Relaxed structures: I41/amd Sn(101) on Fm-3m ZrB12(110)

4 cells of Sn(101) on 2 of ZrB12(110), with [13-1] along [1-1-2]; the film is strained by +2.9% and −3.4% in the plane and +0.8% along its normal. The learned potential PET-MAD placed the film on the substrate, for up to three pairs of terminations. DFT then relaxed up to 6 Å on each side of the interface, with the rest of the substrate held and the rest of the film rigid, and the same atoms of each slab alone.

The interface (96 B, 40 Sn and 8 Zr atoms), relaxed in r2SCAN+rVV10:
144
Lattice="5.2242 7.3882 0 -5.2242 7.3882 0 0 0 36" pbc="T T F"
B 0.955 2.855 6.514
B 0.957 4.536 6.516
B -3.035 7.387 6.544
B 2.189 7.387 6.544
B 0.955 10.243 6.514
B 0.957 11.924 6.516
B -0.582 2.159 6.571
B -0.583 5.229 6.574
B -0.582 9.548 6.571
B -0.583 12.617 6.574
B -1.657 6.423 6.955
B 3.567 6.423 6.955
B -1.656 8.355 6.959
B 3.568 8.355 6.959
B -3.436 5.909 7.204
B 1.788 5.909 7.204
B -3.439 8.864 7.198
B 1.785 8.864 7.198
B -0.351 3.694 7.262
B -0.351 11.082 7.262
B -4.25 7.387 7.9
B 0.974 7.387 7.9
B -0.729 7.387 8.081
B 4.495 7.387 8.081
Zr -2.586 3.698 8.317
Zr -2.586 11.086 8.317
B -1.708 6.145 8.91
B 3.516 6.145 8.91
B -1.706 8.631 8.911
B 3.518 8.631 8.911
B -0.104 3.696 8.975
B -3.466 6.097 8.963
B 1.758 6.097 8.963
B -3.467 8.678 8.962
B 1.757 8.678 8.962
B -0.104 11.084 8.975
B -0.888 2.402 9.827
B 0.881 2.46 9.803
B 0.88 4.931 9.807
B -0.891 4.986 9.826
B -2.626 7.388 9.816
B 2.598 7.388 9.816
B -0.888 9.79 9.827
B 0.882 9.848 9.803
B 0.88 12.319 9.807
B -0.891 12.374 9.826
Zr 0 0 10.699
B -1.773 3.694 10.699
B 1.772 3.694 10.699
Zr 0 7.388 10.699
B -1.773 11.082 10.699
B 1.773 11.082 10.699
B -2.621 7.354 11.493
B 2.615 7.412 11.505
B 0.874 2.44 11.585
B -0.902 2.49 11.627
B -0.891 4.897 11.627
B 0.889 4.945 11.594
B -0.909 9.817 11.595
B 0.871 9.884 11.614
B -0.921 12.339 11.606
B 0.857 12.277 11.617
B -3.519 6.098 12.396
B -1.754 6.091 12.402
B 3.463 6.136 12.435
B 1.718 6.151 12.412
B -3.516 8.615 12.382
B -1.761 8.625 12.397
B 1.714 8.678 12.404
B 3.47 8.689 12.422
B 0.058 3.692 12.547
B -0.077 11.074 12.552
Zr -2.614 11.001 13.064
B -4.407 7.371 13.222
B -0.868 7.367 13.216
B 0.812 7.418 13.21
B 4.363 7.418 13.225
Zr 2.604 11.088 13.252
B -1.743 6.14 14.185
B -3.525 6.162 14.19
B 3.491 6.246 14.223
B 1.708 6.285 14.218
B -3.513 8.552 14.186
B -1.751 8.566 14.186
B 1.698 8.603 14.208
B 3.497 8.643 14.211
B 0.199 3.715 14.263
B -0.183 11.095 14.275
B 0.838 2.328 15.097
B -0.869 2.437 15.095
B -0.872 4.974 15.056
B 0.828 5.117 15.109
B -2.618 7.342 15.089
B 2.627 7.447 15.144
B -0.87 9.717 15.099
B 0.845 9.79 15.095
B 0.846 12.382 15.076
B -0.857 12.482 15.12
B 1.753 3.771 15.425
Zr -0.057 7.414 15.536
B -1.764 11.128 15.492
Zr -0.012 0.053 15.569
B -1.775 3.662 15.824
B 1.739 11.062 15.767
Sn -2.63 7.148 17.432
Sn 1.283 2.658 17.47
Sn -0.425 5.067 17.462
Sn 2.413 7.143 17.476
Sn 0.202 12.408 17.468
Sn -1.021 9.689 17.555
Sn 2.407 10.239 18.01
Sn -0.58 0.973 18.949
Sn 2.763 5.382 20.193
Sn 0.347 9.344 20.337
Sn -1.173 3.86 20.464
Sn -3.599 7.296 20.557
Sn 1.524 2.887 21.302
Sn -0.839 6.769 21.285
Sn 0.223 12.15 21.287
Sn 2.844 8.136 21.39
Sn 0.045 0.344 23.169
Sn -2.567 4.038 23.169
Sn 1.352 5.885 23.169
Sn -1.261 9.579 23.169
Sn 0.215 3.235 24.067
Sn -2.397 6.929 24.067
Sn 1.521 8.776 24.067
Sn -1.091 12.47 24.067
Sn -0.126 6.369 25.967
Sn 3.792 8.216 25.967
Sn -2.738 10.063 25.967
Sn 1.18 11.911 25.967
Sn -1.259 3.724 26.919
Sn 2.659 5.571 26.919
Sn -3.871 7.418 26.919
Sn 0.047 9.265 26.919
Sn 1.151 3.079 28.739
Sn -1.462 6.774 28.739
Sn 2.457 8.621 28.739
Sn -0.156 12.315 28.739
Sn -0.041 0.439 29.618
Sn -2.653 4.133 29.618
Sn 1.265 5.98 29.618
Sn -1.347 9.674 29.618

The slab of Fm-3m ZrB12(110) alone (96 B and 8 Zr atoms), relaxed in r2SCAN+rVV10:
104
Lattice="5.2242 7.3882 0 -5.2242 7.3882 0 0 0 22.4" pbc="T T F"
B -0.582 2.159 6.709
B 0.955 2.855 6.653
B 0.957 4.536 6.654
B -0.583 5.229 6.713
B -3.035 7.387 6.683
B 2.189 7.387 6.683
B -0.582 9.548 6.709
B 0.955 10.243 6.653
B 0.957 11.924 6.654
B -0.583 12.617 6.713
B -1.657 6.423 7.093
B 3.567 6.423 7.093
B -1.656 8.355 7.098
B 3.568 8.355 7.098
B -3.436 5.909 7.342
B 1.788 5.909 7.342
B -3.439 8.864 7.337
B 1.785 8.864 7.337
B -0.351 3.694 7.4
B -0.351 11.082 7.4
B -4.25 7.387 8.039
B 0.974 7.387 8.039
B -0.729 7.387 8.22
B 4.495 7.387 8.22
Zr -2.586 3.698 8.456
Zr -2.586 11.086 8.456
B -1.708 6.145 9.048
B 3.516 6.145 9.048
B -1.706 8.631 9.049
B 3.518 8.631 9.049
B -0.104 3.696 9.114
B -3.466 6.097 9.102
B 1.758 6.097 9.102
B -3.467 8.678 9.101
B 1.757 8.678 9.101
B -0.104 11.084 9.114
B 0.881 2.46 9.942
B 0.88 4.931 9.946
B 0.882 9.848 9.942
B 0.88 12.319 9.946
B -0.888 2.402 9.966
B -0.891 4.986 9.965
B -2.626 7.388 9.954
B 2.598 7.388 9.954
B -0.888 9.79 9.966
B -0.891 12.374 9.965
Zr 0 0 10.838
B -1.773 3.694 10.838
B 1.772 3.694 10.838
Zr 0 7.388 10.838
B -1.773 11.082 10.838
B 1.773 11.082 10.838
B -2.593 7.389 11.639
B 2.631 7.388 11.639
B -0.91 2.432 11.746
B 0.866 2.468 11.742
B 0.866 4.92 11.743
B -0.91 4.957 11.746
B -0.91 9.821 11.746
B 0.866 9.855 11.742
B -0.909 12.344 11.746
B 0.867 12.309 11.744
B -3.476 6.124 12.528
B 1.749 6.123 12.527
B -3.476 8.655 12.528
B 1.748 8.653 12.528
B -1.717 6.142 12.608
B 3.508 6.142 12.607
B -1.717 8.635 12.607
B 3.507 8.634 12.607
B -0.066 3.694 12.67
B -0.064 11.082 12.671
Zr 2.561 3.696 13.218
Zr 2.558 11.083 13.218
B -0.742 7.389 13.398
B 4.482 7.388 13.398
B -4.276 7.389 13.46
B 0.948 7.387 13.459
B -3.376 6.059 14.301
B 1.848 6.056 14.301
B -3.377 8.721 14.302
B 1.847 8.718 14.302
B -0.248 3.695 14.387
B -0.244 11.083 14.389
B -1.623 6.365 14.486
B 3.601 6.363 14.485
B -1.624 8.413 14.486
B 3.6 8.412 14.486
B 0.94 2.541 15.188
B 0.943 4.845 15.181
B 0.941 9.923 15.19
B 0.945 12.239 15.184
B -0.696 2.283 15.337
B -0.692 5.105 15.339
B -2.768 7.389 15.288
B 2.457 7.387 15.288
B -0.695 9.671 15.338
B -0.691 12.493 15.339
B -1.579 3.697 15.65
Zr -5.015 7.387 15.739
Zr 0.21 7.387 15.739
B -1.577 11.085 15.652
B 2.052 3.687 15.76
B 2.048 11.075 15.76

The strained slab of I41/amd Sn(101) alone (40 Sn atoms), relaxed in r2SCAN+rVV10:
40
Lattice="5.2242 7.3882 0 -5.2242 7.3882 0 0 0 25.6" pbc="T T F"
Sn 0.434 3.353 6.889
Sn -2.156 7.047 6.947
Sn 1.745 8.895 6.897
Sn -0.86 12.592 6.923
Sn 0.55 6.257 7.698
Sn 4.441 8.117 7.706
Sn -2.093 9.969 7.704
Sn 1.841 11.802 7.698
Sn -1.025 3.786 9.568
Sn 2.887 5.637 9.584
Sn -3.66 7.485 9.582
Sn 0.272 9.327 9.565
Sn 1.788 2.987 10.478
Sn -0.829 6.681 10.462
Sn 3.089 8.532 10.476
Sn 0.483 12.216 10.47
Sn 0.155 0.543 12.361
Sn -2.457 4.237 12.361
Sn 1.461 6.084 12.361
Sn -1.151 9.778 12.361
Sn 0.325 3.433 13.259
Sn -2.287 7.127 13.259
Sn 1.631 8.974 13.259
Sn -0.981 12.668 13.259
Sn -0.017 6.568 15.159
Sn 3.902 8.415 15.159
Sn -2.629 10.262 15.159
Sn 1.29 12.109 15.159
Sn -1.149 3.922 16.111
Sn 2.769 5.769 16.111
Sn -3.761 7.616 16.111
Sn 0.157 9.463 16.111
Sn 1.26 3.278 17.931
Sn -1.352 6.972 17.931
Sn 2.566 8.819 17.931
Sn -0.046 12.513 17.931
Sn 0.069 0.637 18.81
Sn -2.543 4.331 18.81
Sn 1.375 6.178 18.81
Sn -1.237 9.872 18.81

The interface (96 B, 40 Sn and 8 Zr atoms), relaxed in r2SCAN+rVV10:
144
Lattice="5.2242 7.3882 0 -5.2242 7.3882 0 0 0 38.4" pbc="T T F"
B -1.998 3.687 7.648
B -1.998 11.075 7.648
B 1.582 3.691 7.739
Zr -0.214 7.382 7.712
Zr 5.011 7.382 7.712
B 1.582 11.079 7.739
B 0.701 2.266 8.076
B -0.953 2.465 8.145
B 0.702 5.113 8.081
B 0.701 9.654 8.076
B -0.953 9.853 8.145
B 0.702 12.501 8.081
B -0.955 4.912 8.163
B -2.458 7.388 8.238
B 2.766 7.388 8.238
B -0.955 12.301 8.163
B -3.619 6.328 8.948
B 1.606 6.328 8.948
B -3.62 8.443 8.944
B 1.604 8.443 8.944
B 0.226 3.69 9.008
B 0.226 11.078 9.008
B -1.837 6.052 9.115
B 3.388 6.052 9.115
B -1.84 8.726 9.111
B 3.384 8.726 9.111
B -4.474 7.389 10.034
B -0.952 7.389 9.991
B 0.75 7.389 10.034
B 4.272 7.389 9.991
Zr -2.553 3.704 10.191
Zr -2.553 11.093 10.191
B 0.058 3.694 10.734
B 0.058 11.082 10.734
B -3.512 6.122 10.795
B 1.713 6.122 10.795
B -3.514 8.656 10.794
B 1.711 8.656 10.794
B -1.76 6.105 10.872
B 3.464 6.105 10.872
B -1.761 8.676 10.867
B 3.463 8.676 10.867
B 0.889 2.446 11.667
B -0.878 2.469 11.669
B -0.877 4.921 11.67
B 0.89 4.944 11.668
B -2.639 7.39 11.716
B 2.585 7.39 11.716
B 0.889 9.834 11.667
B -0.878 9.857 11.669
B -0.877 12.309 11.67
B 0.89 12.332 11.668
Zr 0.051 7.425 12.38
Zr 5.064 7.357 12.447
B 1.807 3.711 12.537
B -1.73 11.068 12.594
B 1.808 11.071 12.612
B -1.714 3.712 12.675
B -0.831 5.105 13.429
B 2.565 7.319 13.412
B -0.817 9.793 13.445
B 0.917 9.762 13.439
B -0.801 12.328 13.449
B -0.873 2.352 13.456
B 0.929 2.593 13.537
B 0.902 4.854 13.482
B -2.804 7.462 13.464
B 0.998 12.355 13.515
B -1.583 6.449 14.237
B -1.59 8.5 14.245
B -0.211 3.708 14.327
B 1.692 6.094 14.315
B 3.501 6.085 14.282
B 1.667 8.505 14.302
B 0.085 11.077 14.334
B 3.426 8.569 14.354
B -3.347 8.843 14.425
B -3.279 6.096 14.509
B -4.303 7.492 14.974
Zr 2.571 10.934 15.022
Zr -2.487 11.176 14.97
B 4.437 7.319 15.074
B 0.868 7.312 15.568
B -0.861 7.446 15.567
B -0.405 3.484 16.032
B -1.917 6.058 15.959
B -1.741 8.949 15.984
B 0.334 11.291 16.032
B 1.665 5.813 16.059
B 3.521 6.151 16.134
B 1.809 8.685 16.053
B 3.553 8.227 16.223
B -3.523 8.6 16.209
B -3.594 6.603 16.265
B 0.801 4.453 16.75
B -1.055 4.82 16.814
B 0.973 9.963 16.843
B -0.863 10.302 16.793
B -0.697 1.998 16.891
B 0.858 2.642 16.875
B 2.216 7.207 16.882
B -2.212 7.557 16.87
B -0.933 12.106 16.862
B 0.539 12.86 16.866
Sn -1.899 4.955 19.046
Sn -1.365 7.813 18.992
Sn 1.97 9.916 18.953
Sn 1.252 4.084 19.088
Sn 1.509 7.029 19.101
Sn -0.338 1.552 19.228
Sn -1.241 10.758 19.19
Sn 0.355 13.351 19.207
Sn -3.107 8.313 21.417
Sn 3.187 6.535 21.544
Sn -0.562 4.668 21.644
Sn 0.727 10.205 21.636
Sn 0.819 13.162 22.422
Sn 2.193 3.775 22.465
Sn -0.406 7.559 22.493
Sn 3.539 9.38 22.452
Sn 0.608 1.419 24.317
Sn -2.004 5.114 24.317
Sn 1.914 6.961 24.317
Sn -0.698 10.655 24.317
Sn 0.777 4.31 25.215
Sn -1.835 8.004 25.215
Sn 2.084 9.851 25.215
Sn -0.529 13.545 25.215
Sn -0.87 1.903 27.115
Sn -3.482 5.597 27.115
Sn 0.436 7.444 27.115
Sn -2.176 11.139 27.115
Sn -0.697 4.799 28.067
Sn 3.221 6.646 28.067
Sn -3.309 8.493 28.067
Sn 0.609 10.34 28.067
Sn 1.713 4.155 29.887
Sn -0.899 7.849 29.887
Sn 3.019 9.696 29.887
Sn 0.407 13.39 29.887
Sn 0.522 1.514 30.766
Sn -2.09 5.208 30.766
Sn 1.828 7.055 30.766
Sn -0.784 10.749 30.766

The slab of Fm-3m ZrB12(110) alone (96 B and 8 Zr atoms), relaxed in r2SCAN+rVV10:
104
Lattice="5.2242 7.3882 0 -5.2242 7.3882 0 0 0 22.4" pbc="T T F"
B -1.998 3.687 6.574
Zr -0.214 7.382 6.638
Zr 5.011 7.382 6.638
B -1.998 11.075 6.574
B 1.582 3.691 6.665
B 1.582 11.079 6.665
B 0.701 2.266 7.002
B 0.702 5.113 7.007
B 0.701 9.654 7.002
B 0.702 12.501 7.007
B -0.953 2.465 7.071
B -0.955 4.912 7.088
B -0.953 9.853 7.071
B -0.955 12.301 7.088
B -2.458 7.388 7.164
B 2.766 7.388 7.164
B 0.226 3.69 7.933
B -3.619 6.328 7.873
B 1.606 6.328 7.873
B -3.62 8.443 7.869
B 1.604 8.443 7.869
B 0.226 11.078 7.933
B -1.837 6.052 8.041
B 3.388 6.052 8.041
B -1.84 8.726 8.037
B 3.384 8.726 8.037
B -0.952 7.389 8.917
B 4.272 7.389 8.917
B -4.474 7.389 8.959
B 0.75 7.389 8.959
Zr -2.553 3.704 9.117
Zr -2.553 11.093 9.117
B 0.058 3.694 9.659
B -3.512 6.122 9.72
B 1.713 6.122 9.72
B -3.514 8.656 9.72
B 1.711 8.656 9.72
B 0.058 11.082 9.659
B -1.76 6.105 9.798
B 3.464 6.105 9.798
B -1.761 8.676 9.793
B 3.463 8.676 9.793
B 0.889 2.446 10.593
B -0.878 2.469 10.595
B -0.877 4.921 10.596
B 0.89 4.944 10.593
B -2.639 7.39 10.642
B 2.585 7.39 10.642
B 0.889 9.834 10.593
B -0.878 9.857 10.595
B -0.877 12.309 10.596
B 0.89 12.332 10.593
Zr 5.09 7.306 11.329
Zr 0.053 7.449 11.275
B 1.801 3.704 11.512
B -1.726 11.055 11.524
B 1.795 11.051 11.516
B -1.742 3.71 11.587
B -0.825 5.168 12.3
B 0.912 9.707 12.331
B -0.783 12.32 12.328
B 0.915 4.933 12.388
B 2.686 7.35 12.377
B -2.888 7.481 12.425
B -0.829 9.758 12.362
B 0.998 12.341 12.39
B -0.878 2.47 12.553
B 0.895 2.66 12.574
B -1.6 6.513 13.073
B 3.525 6.036 13.163
B 1.727 6.15 13.213
B -1.64 8.504 13.218
B 1.69 8.473 13.222
B 0.101 11.05 13.155
B -0.187 3.954 13.41
B -3.271 6.04 13.386
B 3.428 8.638 13.444
B -3.417 8.838 13.412
B -4.307 7.392 13.833
B 4.43 7.247 13.932
Zr 2.442 10.929 13.923
Zr -2.305 11.123 13.957
B 0.881 7.281 14.495
B -0.873 7.386 14.486
B -1.896 5.929 14.749
B 0.211 11.179 14.817
B -0.911 4.529 14.986
B 1.64 5.729 14.975
B 3.584 6.049 15.034
B 1.901 8.643 15.012
B 0.748 4.221 15.12
B -1.776 8.867 15.077
B -3.629 6.425 15.176
B -3.672 8.39 15.179
B 3.694 8.036 15.284
B 2.266 7.103 15.609
B -2.255 7.371 15.605
B 0.766 9.794 15.572
B 0.948 2.578 15.662
B 0.456 12.703 15.705
B -0.852 10.212 15.81
B -0.279 1.597 15.908
B -0.503 3.218 15.867
B -0.937 11.976 15.871

The interface (96 B, 40 Sn and 8 Zr atoms), relaxed in r2SCAN+rVV10:
144
Lattice="5.2242 7.3882 0 -5.2242 7.3882 0 0 0 38.4" pbc="T T F"
B -1.117 2.263 7.218
B -1.119 5.123 7.215
B -1.117 9.652 7.218
B -1.119 12.511 7.215
B -0.446 3.695 7.47
B -0.446 11.083 7.47
B -1.921 6.417 7.775
B 3.304 6.417 7.775
B -1.92 8.357 7.771
B 3.304 8.357 7.771
B -0.65 7.388 8.556
B 4.574 7.388 8.556
B -4.153 7.389 8.668
B 1.071 7.389 8.668
Zr -2.484 3.701 8.843
Zr -2.484 11.089 8.843
B -0.038 3.696 9.196
B -3.273 6.047 9.16
B 1.951 6.047 9.16
B -3.273 8.732 9.159
B 1.951 8.732 9.159
B -0.038 11.084 9.196
B -1.61 6.194 9.491
B 3.614 6.194 9.491
B -1.61 8.585 9.486
B 3.615 8.585 9.486
B 1.005 2.566 10.077
B 1.003 4.825 10.08
B 1.004 9.955 10.077
B 1.003 12.213 10.08
B -2.755 7.39 10.239
B 2.47 7.39 10.239
B -0.775 2.428 10.26
B -0.775 4.963 10.262
B -0.775 9.817 10.26
B -0.775 12.351 10.262
B -1.697 3.695 11.147
B -1.697 11.083 11.147
B 1.839 3.695 11.156
B 1.839 11.083 11.156
Zr -0.106 7.393 11.285
Zr 5.118 7.393 11.285
B 0.891 2.42 11.925
B 0.891 4.969 11.925
B -2.664 7.388 11.93
B 2.561 7.388 11.93
B 0.891 9.808 11.925
B 0.89 12.357 11.925
B -0.856 2.434 12.013
B -0.857 4.954 12.015
B -0.856 9.822 12.013
B -0.857 12.342 12.015
B 1.707 8.622 12.737
B 1.715 6.135 12.776
B 3.475 6.141 12.829
B 3.481 8.61 12.789
B 0.036 3.691 12.889
B -3.504 6.119 12.895
B -1.748 6.128 12.87
B -3.502 8.673 12.896
B -1.749 8.652 12.858
B 0.047 11.101 12.884
Zr 2.658 10.985 13.5
B 0.823 7.379 13.61
Zr -2.55 11.139 13.591
B -0.869 7.393 13.716
B 4.399 7.371 13.66
B -4.371 7.401 13.774
B 1.729 8.585 14.444
B 1.742 6.228 14.535
B -0.015 3.699 14.568
B 3.497 8.53 14.558
B 0.053 11.144 14.558
B -1.726 6.17 14.73
B 3.496 6.271 14.671
B -1.738 8.629 14.709
B -3.515 6.175 14.774
B -3.514 8.643 14.787
B 0.873 9.761 15.195
B -0.827 2.326 15.291
B 0.955 5.014 15.306
B -0.88 12.418 15.434
B -0.815 9.84 15.498
B -0.731 5.016 15.602
B 2.529 7.494 15.595
B 0.821 2.463 15.697
B -2.612 7.395 15.737
B 0.801 12.374 15.684
B 1.829 10.97 15.932
B -1.716 3.592 15.983
Zr 0.051 7.433 16.004
Zr 5.152 7.433 16.103
B 1.828 3.878 16.288
B -1.714 11.138 16.329
B 1.128 9.71 16.917
B -0.667 2.491 16.98
B 0.619 5.056 16.989
B -0.557 12.182 17.132
B 1.931 8.197 17.164
B -0.834 4.226 17.282
B -0.515 10.36 17.303
B 0.976 11.425 17.343
B 0.723 3.352 17.451
B -2.581 7.313 17.453
Sn -2.568 5.135 18.454
Sn 3.52 8.705 18.714
Sn 1.045 6.631 18.787
Sn -1.171 8.711 18.849
Sn 3.887 5.689 19.147
Sn -4.077 7.707 19.346
Sn 1.858 3.283 19.465
Sn -2.198 3.436 20.713
Sn -2.028 7.387 21.671
Sn 0.414 3.423 21.994
Sn -0.838 12.685 22.018
Sn 1.437 8.833 22.102
Sn 0.424 6.206 22.906
Sn 4.291 8.195 22.909
Sn -3.364 5.001 23.027
Sn -2.104 10.062 22.95
Sn -1.075 3.941 24.766
Sn 2.844 5.788 24.766
Sn -3.687 7.636 24.766
Sn 0.231 9.482 24.766
Sn 1.707 3.137 25.664
Sn -0.905 6.832 25.664
Sn 3.013 8.679 25.664
Sn 0.401 12.373 25.664
Sn 0.06 0.731 27.564
Sn -2.553 4.425 27.564
Sn 1.366 6.272 27.564
Sn -1.246 9.966 27.564
Sn 0.233 3.627 28.517
Sn -2.379 7.321 28.517
Sn 1.539 9.168 28.517
Sn -1.073 12.862 28.517
Sn 0.03 6.676 30.337
Sn 3.949 8.524 30.337
Sn -2.582 10.371 30.337
Sn 1.336 12.218 30.337
Sn -1.161 4.035 31.215
Sn 2.757 5.883 31.215
Sn -3.773 7.73 31.215
Sn 0.145 9.577 31.215

The slab of Fm-3m ZrB12(110) alone (96 B and 8 Zr atoms), relaxed in r2SCAN+rVV10:
104
Lattice="5.2242 7.3882 0 -5.2242 7.3882 0 0 0 24" pbc="T T F"
B -1.117 2.263 6.962
B -1.119 5.123 6.96
B -1.117 9.652 6.962
B -1.119 12.511 6.96
B -0.446 3.695 7.214
B -0.446 11.083 7.214
B -1.921 6.417 7.519
B 3.304 6.417 7.519
B -1.92 8.357 7.516
B 3.304 8.357 7.516
B -0.65 7.388 8.3
B 4.574 7.388 8.3
B -4.153 7.389 8.412
B 1.071 7.389 8.412
Zr -2.484 3.701 8.587
Zr -2.484 11.089 8.587
B -0.038 3.696 8.94
B -3.273 6.047 8.905
B 1.951 6.047 8.905
B -3.273 8.732 8.903
B 1.951 8.732 8.903
B -0.038 11.084 8.94
B -1.61 6.194 9.235
B 3.614 6.194 9.235
B -1.61 8.585 9.23
B 3.615 8.585 9.23
B 1.005 2.566 9.821
B 1.003 4.825 9.824
B 1.004 9.955 9.821
B 1.003 12.213 9.824
B -0.775 2.428 10.004
B -0.775 4.963 10.006
B -2.755 7.39 9.983
B 2.47 7.39 9.983
B -0.775 9.817 10.004
B -0.775 12.351 10.006
B -1.697 3.695 10.891
B 1.839 3.695 10.9
B -1.697 11.083 10.891
B 1.839 11.083 10.9
Zr -0.106 7.393 11.029
Zr 5.118 7.393 11.029
B 0.891 2.42 11.669
B 0.891 4.969 11.669
B -2.664 7.388 11.674
B 2.561 7.388 11.674
B 0.891 9.808 11.669
B 0.89 12.357 11.669
B -0.856 2.434 11.757
B -0.857 4.954 11.759
B -0.856 9.822 11.757
B -0.857 12.342 11.759
B 0.069 3.694 12.582
B -3.519 6.139 12.603
B -1.742 6.149 12.599
B 1.7 6.143 12.562
B 3.491 6.154 12.555
B -3.524 8.634 12.562
B -1.733 8.624 12.555
B 1.706 8.638 12.604
B 3.482 8.629 12.598
B 0.031 11.082 12.584
Zr -2.581 11.081 13.252
Zr -2.559 3.695 13.371
B -4.394 7.401 13.521
B -0.864 7.405 13.52
B 0.83 7.377 13.521
B 4.36 7.373 13.52
B 0.039 3.694 14.219
B 0.04 11.082 14.22
B 1.706 6.047 14.357
B 3.477 6.036 14.355
B -3.521 6.139 14.439
B -1.735 6.13 14.432
B 1.703 8.639 14.44
B 3.489 8.648 14.433
B -3.519 8.73 14.358
B -1.748 8.742 14.354
B 0.829 2.54 15.243
B -0.965 2.569 15.186
B -0.965 4.82 15.185
B 0.829 4.85 15.242
B 0.943 9.926 15.216
B -0.864 9.971 15.208
B -0.864 12.195 15.208
B 0.944 12.239 15.214
B -2.617 7.424 15.304
B 2.607 7.354 15.304
Zr -0.017 7.37 15.866
Zr 5.208 7.407 15.866
B -1.742 3.695 16.449
B 1.724 11.084 16.462
B 2.607 6.335 16.717
B -2.616 8.444 16.717
B -1.158 11.083 16.747
B 1.139 3.695 16.781
B -0.345 2.766 16.866
B -0.345 4.624 16.865
B 0.331 10.171 16.893
B 0.33 11.997 16.891
B 1.19 2.048 16.997
B 1.19 5.341 16.997
B -1.197 9.438 16.98
B -1.199 12.728 16.98
